Relaxed surfaces of Zr2ON2 (C2/m)

Miller indices refer to the conventional cell with roughly a = 13.8 Å, b = 3.3 Å, c = 8.3 Å, beta = 100.5°. A slab's termination, or an adsorbate's site, needn't be the most stable one. Unless it was free, the lattice is the bulk crystal's, which may come from another functional.

A (20-1) slab (12 N, 6 O and 12 Zr atoms), relaxed in r2SCAN+rVV10:
30
Lattice="3.2917 0 0 1.6459 9.6966 0 0 0 25.3943" pbc="T T F"
N 3.292 3.875 7.524
N 1.646 7.109 7.646
Zr 1.646 4.937 8.185
O 1.646 0.736 8.427
Zr 3.292 8.017 8.437
Zr 3.292 2.139 8.7
N 1.646 3.349 9.699
O 3.292 6.103 9.752
N 1.646 8.666 10.09
O 3.292 1.523 10.919
Zr 1.646 0.023 11.116
Zr 1.646 6.839 11.235
Zr 3.292 3.697 11.326
N 1.646 4.879 12.015
N 3.292 7.694 12.197
N 1.646 0.428 13.197
N 3.292 3.243 13.379
Zr 1.646 4.425 14.069
Zr 3.292 1.283 14.159
Zr 3.292 8.099 14.279
O 1.646 6.599 14.475
N 1.646 9.153 15.304
O 1.646 2.019 15.643
N 3.292 4.773 15.696
Zr 1.646 5.983 16.694
Zr 1.646 0.105 16.958
O 3.292 7.386 16.967
Zr 3.292 3.186 17.209
N 3.292 1.013 17.749
N 1.646 4.247 17.87

A (40-1) slab (24 N, 12 O and 24 Zr atoms), relaxed in r2SCAN+rVV10:
60
Lattice="3.2917 0 0 1.6459 16.6388 0 0 0 28.1534" pbc="T T F"
N 3.292 4.724 7.763
Zr 1.646 14.963 8.096
N 3.292 16.138 8.056
Zr 1.646 5.906 8.221
O 1.646 12.973 8.343
N 1.646 10.265 8.425
Zr 3.292 11.419 8.937
O 3.292 7.327 9.033
Zr 3.292 3.515 9.438
O 1.646 2.17 9.548
Zr 1.646 8.859 9.917
N 1.646 4.942 9.965
Zr 1.646 0.094 10.124
N 1.646 15.419 10.084
N 3.292 9.884 10.681
N 3.292 12.517 10.809
Zr 3.292 6.013 11.324
Zr 1.646 13.627 11.323
N 1.646 7.297 11.531
N 3.292 1.044 11.637
O 3.292 3.721 11.701
Zr 1.646 2.393 12.361
O 3.292 15.018 12.432
Zr 3.292 10.991 12.525
N 1.646 12.48 13.105
O 1.646 9.735 13.199
N 3.292 6.236 13.38
Zr 1.646 16.326 13.365
Zr 1.646 7.588 13.633
N 1.646 0.859 13.97
N 1.646 3.496 14.183
Zr 3.292 13.406 14.52
Zr 3.292 4.667 14.789
N 1.646 14.757 14.774
N 3.292 8.514 15.048
O 3.292 11.258 14.955
Zr 1.646 10.002 15.628
O 1.646 5.975 15.721
Zr 1.646 1.961 15.793
O 3.292 0.633 16.453
N 3.292 3.311 16.517
N 3.292 13.697 16.622
Zr 3.292 7.366 16.831
Zr 1.646 14.98 16.829
N 1.646 8.476 17.345
N 1.646 11.109 17.472
Zr 1.646 4.261 18.029
N 3.292 5.575 18.069
Zr 3.292 12.134 18.236
N 3.292 16.052 18.188
O 1.646 2.185 18.605
Zr 3.292 0.84 18.716
O 1.646 13.666 19.12
Zr 1.646 9.575 19.217
N 3.292 10.729 19.728
O 3.292 8.02 19.811
Zr 3.292 15.088 19.932
N 1.646 4.855 20.098
Zr 3.292 6.03 20.057
N 1.646 16.27 20.391

A (401) slab (24 N, 12 O and 24 Zr atoms), relaxed in r2SCAN+rVV10 with the first 26 atoms held:
60
Lattice="3.2917 0 0 -1.6459 18.8995 0 0 0 26.4327" pbc="T T F"
N 0 2.849 11.15
N 0 18.265 11.165
Zr 1.646 4.527 11.493
Zr 1.646 17.079 11.564
Zr 1.646 1.429 11.742
Zr 0 10.427 11.773
O 0 15.378 11.757
Zr 0 7.329 12.021
Zr 1.646 13.676 11.951
N 0 12.49 12.349
N 1.646 9.007 12.364
N 1.646 6.212 12.762
O 0 0.885 13.096
O 1.646 3.282 13.337
N 1.646 16.854 13.67
N 0 10.577 14.084
N 1.646 14.059 14.069
Zr 0 15.737 14.412
Zr 1.646 9.39 14.482
Zr 0 2.739 14.691
O 0 7.689 14.676
Zr 0 12.639 14.66
Zr 1.646 5.987 14.869
Zr 1.646 18.54 14.94
N 1.646 1.318 15.282
N 0 4.801 15.268
N 0 13.429 7.789
O 0 0.069 7.888
N 1.646 7.196 8.085
N 0 10.432 8.203
Zr 1.646 12.305 8.392
O 1.646 4.169 8.842
Zr 0 6.258 8.777
Zr 1.646 9.251 8.807
Zr 0 18.326 8.884
Zr 0 2.606 9.125
Zr 0 14.93 9.208
N 1.646 16.597 9.349
N 1.646 1.44 9.57
N 1.646 13.775 9.879
O 0 8.272 10.106
O 1.646 10.848 10.439
N 0 5.617 10.751
N 0 17.45 15.682
O 1.646 12.219 15.994
O 0 14.795 16.326
N 1.646 9.291 16.553
N 0 2.727 16.862
N 1.646 6.47 17.083
Zr 0 8.137 17.225
Zr 1.646 1.561 17.308
Zr 0 4.741 17.549
O 0 -0.001 17.59
Zr 1.646 13.816 17.626
Zr 0 16.808 17.656
Zr 1.646 10.762 18.041
N 0 12.635 18.23
N 1.646 15.871 18.347
O 1.646 4.098 18.545
N 0 9.638 18.644

A (001) slab (12 N, 6 O and 12 Zr atoms), relaxed in r2SCAN+rVV10:
30
Lattice="3.2917 0 0 -1.6459 6.8171 0 0 0 33.1104" pbc="T T F"
O 0 5.687 7.454
Zr 1.646 5.765 8.538
N 0 0.717 9.577
N 0 5.15 10.208
Zr 1.646 0.595 10.793
Zr 1.646 4.44 11.555
N 1.646 2.359 11.987
O 1.646 6.669 12.436
N 0 4.326 12.944
Zr 0 2.351 13.437
Zr 0 6.081 14.088
N 1.646 1.336 14.697
N 1.646 5.85 15.307
O 0 3.395 15.689
Zr 0 1.113 16.348
Zr 1.646 4.231 16.762
O 1.646 1.949 17.421
N 1.646 6.312 17.803
N 0 4.008 18.413
Zr 0 6.08 19.023
Zr 1.646 2.993 19.673
N 1.646 1.018 20.166
O 1.646 5.492 20.674
N 0 2.985 21.123
Zr 0 0.904 21.555
Zr 0 4.749 22.317
N 1.646 0.194 22.902
N 1.646 4.627 23.534
Zr 1.646 6.397 24.573
O 0 6.474 25.656

A (20-1) slab (18 N, 9 O and 18 Zr atoms), relaxed in r2SCAN+rVV10 with the first 19 atoms held:
45
Lattice="3.2917 0 0 1.6459 9.6966 0 0 0 31.0827" pbc="T T F"
N 1.646 4.847 12.008
N 3.292 7.715 12.206
N 1.646 0.407 13.188
N 3.292 3.276 13.386
Zr 3.292 1.277 14.088
Zr 1.646 4.425 14.076
Zr 3.292 8.081 14.316
O 1.646 6.625 14.407
N 1.646 9.225 15.344
O 1.646 2.183 15.541
N 3.292 4.837 15.738
O 3.292 7.437 16.676
Zr 1.646 5.981 16.767
Zr 3.292 3.089 16.995
Zr 3.292 9.637 17.007
N 3.292 1.09 17.697
N 1.646 3.958 17.894
N 1.646 6.347 18.877
N 3.292 9.215 19.074
N 3.292 3.841 7.53
N 1.646 7.064 7.65
Zr 1.646 4.904 8.192
O 1.646 0.707 8.463
Zr 3.292 7.959 8.454
Zr 3.292 2.112 8.711
N 1.646 3.319 9.701
O 3.292 6.079 9.77
N 1.646 8.632 10.09
O 3.292 1.504 10.95
Zr 3.292 9.695 11.098
Zr 3.292 3.689 11.322
Zr 1.646 6.83 11.279
Zr 3.292 0.676 19.761
Zr 3.292 7.232 19.804
Zr 1.646 4.367 19.985
O 3.292 2.861 20.133
N 3.292 5.43 20.993
O 1.646 7.982 21.312
N 1.646 1.046 21.382
Zr 3.292 2.253 22.372
O 1.646 3.658 22.619
Zr 1.646 6.103 22.629
Zr 3.292 9.158 22.891
N 3.292 6.998 23.433
N 3.292 0.524 23.552
